Relaxed structures from a DFT study of Ti on Si's site in Si (Fd-3m)

They can include metastable forms, forms that only their symmetry keeps from distorting, and reference structures, such as a clean host or a free molecule. Many lattices were held, and may come from another functional. Learned potentials proposed many of the starting structures, and made any amorphous part.

A supercell with the defect (215 Si and 1 Ti atoms), relaxed in r2SCAN:
216
Lattice="16.3327 0 0 0 0 16.3327 0 -16.3327 0" pbc="T T T"
Si 0.681 -15.652 0.682
Si 6.13 -15.65 0.687
Si 11.566 -15.652 0.683
Si 3.403 -12.93 0.681
Si 8.847 -12.929 0.681
Si 14.29 -12.929 0.683
Si 0.682 -10.203 0.687
Si 6.124 -10.208 0.681
Si 11.568 -10.208 0.681
Si 3.404 -7.486 0.681
Si 8.846 -7.486 0.681
Si 14.289 -7.491 0.685
Si 0.681 -4.766 0.683
Si 6.124 -4.765 0.681
Si 11.568 -4.765 0.681
Si 3.404 -2.043 0.683
Si 8.842 -2.043 0.685
Si 14.29 -2.042 0.682
Si 4.764 -14.289 2.042
Si 10.207 -14.289 2.041
Si 15.652 -14.29 2.041
Si 2.043 -11.568 2.042
Si 7.486 -11.568 2.041
Si 12.929 -11.568 2.042
Si 4.764 -8.847 2.041
Si 10.208 -8.847 2.041
Si 15.651 -8.846 2.041
Si 2.043 -6.125 2.041
Si 7.486 -6.125 2.041
Si 12.929 -6.126 2.041
Si 4.765 -3.404 2.042
Si 10.207 -3.404 2.041
Si 15.652 -3.403 2.041
Si 2.043 -0.68 2.041
Si 7.487 -0.681 2.041
Si 12.929 -0.68 2.041
Si 3.404 -15.652 3.401
Si 8.841 -15.65 3.397
Si 14.29 -15.652 3.401
Si 0.681 -12.929 3.401
Si 6.124 -12.929 3.403
Si 11.568 -12.93 3.403
Si 3.403 -10.209 3.403
Si 8.846 -10.208 3.403
Si 14.289 -10.203 3.397
Si 0.682 -7.492 3.397
Si 6.125 -7.486 3.403
Si 11.568 -7.486 3.403
Si 3.403 -4.765 3.403
Si 8.847 -4.765 3.403
Si 14.29 -4.766 3.401
Si 0.681 -2.043 3.401
Si 6.13 -2.043 3.397
Si 11.567 -2.043 3.401
Si 2.042 -14.291 4.762
Si 7.486 -14.289 4.763
Si 12.93 -14.29 4.762
Si 4.764 -11.569 4.764
Si 10.208 -11.569 4.763
Si 15.654 -11.556 4.751
Si 2.043 -8.847 4.763
Si 7.486 -8.847 4.763
Si 12.929 -8.847 4.763
Si 4.764 -6.125 4.763
Si 10.208 -6.124 4.763
Si 15.65 -6.137 4.751
Si 2.042 -3.403 4.762
Si 7.486 -3.404 4.763
Si 12.929 -3.404 4.761
Si 4.776 -0.679 4.751
Si 10.196 -0.682 4.751
Si 15.652 -0.68 4.76
Si 0.68 -15.653 6.121
Si 6.126 -15.652 6.123
Si 11.55 -15.653 6.106
Si 3.402 -12.931 6.126
Si 8.846 -12.93 6.124
Si 14.293 -12.911 6.106
Si 0.681 -10.207 6.124
Si 6.124 -10.209 6.124
Si 11.568 -10.208 6.124
Si 3.403 -7.486 6.124
Si 8.847 -7.486 6.124
Si 14.29 -7.488 6.123
Si 0.679 -4.783 6.106
Si 6.124 -4.765 6.124
Si 11.569 -4.764 6.126
Si 3.421 -2.04 6.106
Si 8.845 -2.043 6.123
Si 14.291 -2.042 6.119
Si 4.765 -14.291 7.485
Si 10.206 -14.291 7.485
Si 15.654 -14.265 7.46
Si 2.042 -11.567 7.485
Si 7.486 -11.568 7.484
Si 12.93 -11.568 7.485
Si 4.764 -8.847 7.484
Si 10.207 -8.847 7.484
Si 15.652 -8.847 7.485
Si 2.042 -6.126 7.485
Si 7.486 -6.125 7.484
Si 12.929 -6.127 7.485
Si 4.765 -3.403 7.485
Si 10.206 -3.403 7.485
Si 15.646 -3.429 7.459
Si 2.068 -0.678 7.46
Si 7.486 -0.68 7.485
Si 12.904 -0.687 7.46
Si 3.406 -15.653 8.848
Si 8.845 -15.652 8.847
Si 14.2 -15.567 8.761
Si 0.68 -12.926 8.848
Si 6.126 -12.929 8.847
Si 11.55 -12.912 8.848
Si 3.404 -10.206 8.847
Si 8.841 -10.203 8.845
Si 14.29 -10.207 8.847
Si 0.681 -7.487 8.847
Si 6.13 -7.492 8.845
Si 11.566 -7.488 8.847
Si 3.421 -4.783 8.848
Si 8.845 -4.766 8.847
Si 14.289 -4.769 8.848
Si 0.766 -2.133 8.761
Si 6.126 -2.043 8.846
Si 11.564 -2.044 8.848
Si 2.068 -14.265 10.206
Si 7.486 -14.29 10.208
Si 12.904 -14.265 10.214
Si 4.776 -11.556 10.206
Si 10.196 -11.557 10.21
Si 15.652 -11.565 10.208
Si 2.043 -8.847 10.208
Si 7.487 -8.846 10.209
Si 12.929 -8.846 10.208
Si 4.776 -6.137 10.21
Si 10.197 -6.135 10.207
Si 15.652 -6.127 10.208
Si 2.068 -3.429 10.214
Si 7.486 -3.403 10.208
Si 12.907 -3.425 10.207
Si 4.767 -0.68 10.208
Si 10.206 -0.68 10.208
Ti 15.663 -0.67 10.197
Si 6.126 -15.652 11.57
Si 11.564 -15.653 11.571
Si 3.421 -12.911 11.568
Si 8.845 -12.929 11.57
Si 14.291 -12.924 11.569
Si 0.681 -10.207 11.57
Si 6.13 -10.202 11.571
Si 11.567 -10.206 11.57
Si 3.404 -7.488 11.57
Si 8.842 -7.491 11.571
Si 14.29 -7.487 11.57
Si 0.679 -4.769 11.571
Si 6.127 -4.766 11.57
Si 11.552 -4.78 11.568
Si 14.216 -2.116 11.644
Si 3.408 -2.042 11.569
Si 8.846 -2.042 11.57
Si 0.766 -15.566 11.66
Si 4.765 -14.29 12.93
Si 10.206 -14.29 12.931
Si 2.042 -11.568 12.93
Si 7.486 -11.568 12.931
Si 12.929 -11.566 12.931
Si 4.765 -8.847 12.931
Si 10.207 -8.846 12.931
Si 15.652 -8.846 12.931
Si 2.042 -6.127 12.931
Si 7.487 -6.125 12.931
Si 12.93 -6.126 12.93
Si 4.766 -3.404 12.931
Si 10.207 -3.403 12.93
Si 7.486 -0.68 12.931
Si 15.646 -14.265 12.957
Si 15.653 -3.425 12.953
Si 2.068 -0.686 12.957
Si 12.907 -0.68 12.953
Si 3.421 -15.653 14.31
Si 8.845 -15.652 14.294
Si 14.289 -15.653 14.296
Si 0.679 -12.912 14.31
Si 6.124 -12.929 14.292
Si 11.569 -12.931 14.291
Si 3.403 -10.208 14.292
Si 8.847 -10.208 14.292
Si 14.29 -10.206 14.293
Si 0.681 -7.488 14.294
Si 6.124 -7.486 14.292
Si 11.568 -7.486 14.292
Si 3.402 -4.764 14.291
Si 8.847 -4.765 14.292
Si 14.292 -4.78 14.308
Si 0.679 -2.044 14.296
Si 6.127 -2.043 14.293
Si 11.552 -2.041 14.308
Si 2.042 -14.291 15.654
Si 7.486 -14.289 15.653
Si 12.929 -14.29 15.654
Si 4.764 -11.569 15.652
Si 10.208 -11.569 15.652
Si 15.65 -11.557 15.664
Si 2.043 -8.847 15.653
Si 7.486 -8.847 15.652
Si 12.929 -8.846 15.653
Si 4.764 -6.124 15.652
Si 10.208 -6.125 15.652
Si 15.653 -6.135 15.663
Si 2.042 -3.403 15.654
Si 7.487 -3.404 15.653
Si 12.93 -3.403 15.653
Si 4.776 -0.682 15.664
Si 10.197 -0.679 15.663
Si 15.652 -0.68 15.654
